Relaxed structures: Pm-3n W(110) on Pa-3 MgTe2(110)

2 cells of W(110) on 1 of MgTe2(110), with [1-10] along [001]; the film is strained by −1.1% and −1.1% in the plane and +1.1% along its normal. The learned potential PET-MAD placed the film on the substrate, for up to three pairs of terminations. DFT then relaxed up to 6 Å on each side of the interface, with the rest of the substrate held and the rest of the film rigid, and the same atoms of each slab alone.

The interface (Mg18Te36W64), relaxed in r2SCAN+rVV10:
118
Lattice="7.0431 0 0 0 9.9604 0 0 0 50.4" pbc="T T F"
Te 4.68 4.923 7.017
Te 4.367 8.888 8.091
Te 2.595 1.087 8.172
Mg 7.023 5.008 8.564
Mg 6.939 0.112 8.651
Te 2.855 5.048 9.12
Te 6.169 2.602 9.653
Mg 3.378 2.477 10.642
Mg 3.574 7.519 10.591
Te 0.875 8.564 10.772
Te 6.234 6.386 10.851
Te 0.774 2.488 11.904
Te 4.297 0.016 12.049
Mg 0 0 13.199
Te 4.319 3.852 13.199
Mg 0 4.98 13.199
Te 2.724 6.108 13.199
Te 2.724 0 14.327
Te 6.246 7.47 14.561
Te 6.246 1.362 15.689
Mg 3.522 2.49 15.689
Te 0.797 3.618 15.689
Mg 3.522 7.47 15.689
Te 0.797 7.47 16.817
Te 4.319 4.98 17.051
Mg 0 0 18.179
Te 2.724 1.128 18.179
Mg 0 4.98 18.179
Te 4.319 8.832 18.179
Te 2.724 4.98 19.307
Te 6.246 2.49 19.541
Mg 3.522 2.49 20.669
Te 6.246 6.342 20.669
Mg 3.522 7.47 20.669
Te 0.797 8.598 20.669
Te 0.797 2.49 21.797
Te 4.319 0 22.031
Mg 0 0 23.159
Te 4.319 3.852 23.159
Mg 0 4.98 23.159
Te 2.724 6.108 23.159
Te 2.718 0.123 24.324
Te 6.487 7.424 24.472
Mg 3.827 7.669 25.289
Mg 3.623 2.585 25.608
Te 0.964 3.78 25.593
Te 6.332 1.583 26.187
Mg 6.992 6.2 26.971
Te 4.728 4.596 27.521
Te 5.606 8.828 27.563
Te 2.42 7.356 27.857
Te 2.583 1.252 28.25
Mg 0.954 9.291 29.023
W 5.107 1.886 29.246
Te 1.46 4.333 29.245
W 4.807 6.759 29.323
W 0.525 1.969 30.191
W 5.491 4.308 30.192
W 5.492 9.319 30.233
W 0.51 6.695 30.276
W 3.1 0.597 31.061
W 3.043 8.043 31.097
W 3.142 3.066 31.204
W 3.099 5.581 31.215
W 5.729 1.802 31.944
W 0.391 4.312 31.915
W 5.708 6.823 31.938
W 0.418 9.297 31.885
W 1.308 1.808 32.878
W 4.843 4.307 32.896
W 1.282 6.81 32.903
W 4.808 9.289 32.889
W 2.177 9.291 33.749
W 3.957 1.806 33.78
W 2.151 4.302 33.778
W 3.934 6.801 33.775
W 6.6 0.569 34.665
W 6.594 3.058 34.671
W 6.582 5.551 34.675
W 6.586 8.049 34.663
W 2.18 1.82 35.585
W 3.928 4.307 35.583
W 2.18 6.801 35.585
W 3.928 9.287 35.583
W 4.818 1.819 36.478
W 1.294 4.308 36.479
W 4.818 6.799 36.478
W 1.294 9.288 36.479
W 0.41 1.817 37.376
W 5.7 4.309 37.375
W 0.41 6.797 37.376
W 5.7 9.289 37.375
W 3.061 0.573 38.292
W 3.064 3.059 38.292
W 3.061 5.553 38.292
W 3.064 8.039 38.292
W 5.668 1.818 39.172
W 0.436 4.306 39.155
W 5.668 6.799 39.172
W 0.436 9.286 39.155
W 4.829 4.308 40.015
W 4.829 9.288 40.015
W 1.317 1.816 40.05
W 1.317 6.797 40.05
W 2.21 4.305 41.001
W 2.21 9.285 41.001
W 3.938 1.815 41.126
W 3.938 6.795 41.126
W 6.594 0.567 41.723
W 6.6 3.058 41.724
W 6.594 5.547 41.723
W 6.6 8.038 41.724
W 4.118 4.287 42.584
W 4.118 9.268 42.584
W 1.922 1.805 42.767
W 1.922 6.785 42.767
W 1.484 4.298 43.448
W 1.484 9.278 43.448

The strained slab of Pm-3n W(110) alone (W64), relaxed in r2SCAN+rVV10:
64
Lattice="7.0431 0 0 0 9.9604 0 0 0 28" pbc="T T F"
W 4.965 1.795 6.973
W 4.965 6.775 6.973
W 5.438 4.284 7.722
W 5.437 9.264 7.721
W 0.585 1.791 7.858
W 0.585 6.777 7.858
W 3.07 0.564 8.698
W 3.07 3.028 8.699
W 3.07 5.544 8.699
W 3.07 8.008 8.699
W 0.45 4.285 9.303
W 0.45 9.265 9.302
W 5.752 1.795 9.447
W 5.752 6.775 9.447
W 1.304 1.796 10.444
W 4.83 4.285 10.404
W 1.304 6.776 10.444
W 4.83 9.265 10.404
W 3.957 1.795 11.293
W 2.153 4.286 11.266
W 3.957 6.775 11.293
W 2.153 9.267 11.266
W 6.595 0.544 12.19
W 6.595 3.047 12.189
W 6.595 5.525 12.19
W 6.595 8.027 12.189
W 2.183 1.798 13.105
W 3.932 4.285 13.103
W 2.183 6.778 13.105
W 3.932 9.265 13.103
W 4.821 1.796 13.998
W 1.298 4.285 13.999
W 4.821 6.777 13.998
W 1.298 9.266 13.999
W 0.413 1.794 14.896
W 5.703 4.286 14.895
W 0.413 6.775 14.896
W 5.703 9.266 14.895
W 3.065 0.55 15.812
W 3.067 3.037 15.812
W 3.065 5.531 15.812
W 3.067 8.017 15.812
W 5.671 1.796 16.691
W 0.439 4.283 16.675
W 5.671 6.776 16.691
W 0.439 9.263 16.675
W 4.832 4.285 17.535
W 4.832 9.265 17.535
W 1.32 1.794 17.57
W 1.32 6.774 17.57
W 2.214 4.282 18.521
W 2.214 9.263 18.521
W 3.941 1.792 18.646
W 3.941 6.772 18.646
W 6.597 0.545 19.242
W 6.603 3.035 19.243
W 6.597 5.525 19.242
W 6.603 8.015 19.243
W 4.121 4.265 20.103
W 4.121 9.245 20.103
W 1.926 1.783 20.287
W 1.926 6.763 20.287
W 1.487 4.275 20.968
W 1.487 9.255 20.968

The interface (Mg18Te36W64), relaxed in r2SCAN+rVV10:
118
Lattice="7.0431 0 0 0 9.9604 0 0 0 50.4" pbc="T T F"
Te 4.68 4.923 7.07
Te 4.367 8.888 8.144
Te 2.595 1.087 8.224
Mg 7.023 5.008 8.616
Mg 6.939 0.112 8.703
Te 2.855 5.048 9.173
Te 6.169 2.602 9.706
Mg 3.574 7.519 10.644
Mg 3.378 2.477 10.694
Te 0.875 8.564 10.825
Te 6.234 6.386 10.903
Te 0.774 2.488 11.957
Te 4.297 0.016 12.102
Mg 0 0 13.252
Te 4.319 3.852 13.252
Mg 0 4.98 13.252
Te 2.724 6.108 13.252
Te 2.724 0 14.38
Te 6.246 7.47 14.614
Te 6.246 1.362 15.742
Mg 3.522 2.49 15.742
Te 0.797 3.618 15.742
Mg 3.522 7.47 15.742
Te 0.797 7.47 16.87
Te 4.319 4.98 17.104
Mg 0 0 18.232
Te 2.724 1.128 18.232
Mg 0 4.98 18.232
Te 4.319 8.832 18.232
Te 2.724 4.98 19.36
Te 6.246 2.49 19.594
Mg 3.522 2.49 20.722
Te 6.246 6.342 20.722
Mg 3.522 7.47 20.722
Te 0.797 8.598 20.722
Te 0.797 2.49 21.85
Te 4.319 0 22.084
Mg 0 0 23.212
Te 4.319 3.852 23.212
Mg 0 4.98 23.212
Te 2.724 6.108 23.212
Te 2.774 9.905 24.404
Te 6.208 7.477 24.477
Mg 3.62 2.526 25.641
Te 6.277 1.318 25.736
Te 0.888 3.546 25.679
Mg 3.589 7.254 25.707
Te 0.82 7.379 26.736
Te 4.254 4.837 27.255
Mg 6.931 4.813 28.035
Mg 7.01 9.819 28.111
Te 4.323 8.719 28.245
Te 1.772 1.931 29.256
Te 2.009 6.371 29.506
W 4.714 5.198 30.066
W 4.878 0.433 30.298
W 6.225 2.823 30.325
W 6.189 7.756 30.298
W 3.714 7.903 30.919
W 0.27 0.255 30.959
W 3.733 2.834 31.013
W 0.104 5.271 31.035
W 2.906 0.34 31.986
W 1.123 2.849 31.976
W 2.904 5.289 31.959
W 1.123 7.796 31.963
W 5.489 6.555 32.835
W 5.544 1.58 32.89
W 5.496 4.072 32.883
W 5.518 9.051 32.851
W 1.101 0.314 33.723
W 1.103 5.309 33.73
W 2.903 7.803 33.722
W 2.891 2.833 33.75
W 3.757 0.33 34.657
W 0.243 2.817 34.662
W 3.752 5.316 34.67
W 0.236 7.798 34.651
W 6.399 0.33 35.56
W 4.646 2.819 35.561
W 6.399 5.311 35.56
W 4.646 7.799 35.561
W 2.002 1.576 36.465
W 1.996 4.065 36.465
W 2.002 6.556 36.465
W 1.996 9.045 36.465
W 4.649 0.329 37.369
W 6.397 2.822 37.37
W 4.649 5.309 37.369
W 6.397 7.803 37.37
W 0.24 0.33 38.265
W 3.759 2.821 38.264
W 0.24 5.31 38.265
W 3.759 7.801 38.264
W 2.883 0.329 39.166
W 1.117 2.817 39.169
W 2.883 5.309 39.166
W 1.117 7.797 39.169
W 5.523 1.572 40.058
W 5.519 4.062 40.056
W 5.523 6.553 40.058
W 5.519 9.042 40.056
W 1.079 0.326 40.935
W 2.922 2.819 40.936
W 1.079 5.306 40.935
W 2.922 7.799 40.936
W 3.799 0.324 41.927
W 0.203 2.816 41.926
W 3.799 5.304 41.927
W 0.203 7.797 41.926
W 6.341 0.329 42.737
W 4.705 2.814 42.739
W 6.341 5.309 42.737
W 4.705 7.794 42.739
W 2.008 1.571 43.43
W 1.997 4.059 43.43
W 2.008 6.551 43.43
W 1.997 9.04 43.43

The strained slab of Pm-3n W(110) alone (W64), relaxed in r2SCAN+rVV10:
64
Lattice="7.0431 0 0 0 9.9604 0 0 0 26.88" pbc="T T F"
W 4.931 0.254 6.873
W 6.149 2.745 6.874
W 4.931 5.234 6.873
W 6.149 7.725 6.874
W 0.327 0.255 7.515
W 3.709 2.744 7.516
W 0.327 5.236 7.515
W 3.709 7.724 7.516
W 2.918 0.255 8.474
W 1.119 2.745 8.474
W 2.918 5.235 8.474
W 1.119 7.725 8.475
W 5.54 1.5 9.397
W 5.54 3.99 9.397
W 5.539 6.48 9.397
W 5.54 8.97 9.397
W 1.128 0.255 10.248
W 2.91 2.745 10.249
W 1.127 5.235 10.248
W 2.91 7.725 10.249
W 3.777 0.254 11.185
W 0.259 2.745 11.184
W 3.777 5.234 11.185
W 0.259 7.725 11.184
W 6.417 0.255 12.082
W 4.664 2.744 12.083
W 6.417 5.235 12.082
W 4.664 7.724 12.083
W 2.02 1.501 12.987
W 2.014 3.99 12.987
W 2.02 6.481 12.987
W 2.014 8.97 12.987
W 4.667 0.254 13.891
W 6.415 2.747 13.892
W 4.667 5.234 13.891
W 6.415 7.727 13.892
W 0.258 0.255 14.787
W 3.777 2.746 14.786
W 0.258 5.235 14.787
W 3.777 7.726 14.786
W 2.901 0.254 15.688
W 1.135 2.742 15.691
W 2.901 5.234 15.688
W 1.135 7.722 15.691
W 5.541 1.497 16.58
W 5.537 3.987 16.578
W 5.541 6.477 16.58
W 5.537 8.967 16.578
W 1.098 0.251 17.457
W 2.94 2.744 17.458
W 1.098 5.231 17.457
W 2.94 7.724 17.458
W 3.818 0.249 18.449
W 0.221 2.741 18.448
W 3.818 5.229 18.449
W 0.221 7.721 18.448
W 6.359 0.253 19.259
W 4.723 2.738 19.261
W 6.359 5.234 19.259
W 4.723 7.719 19.261
W 2.026 1.496 19.952
W 2.015 3.984 19.952
W 2.026 6.476 19.952
W 2.015 8.964 19.952
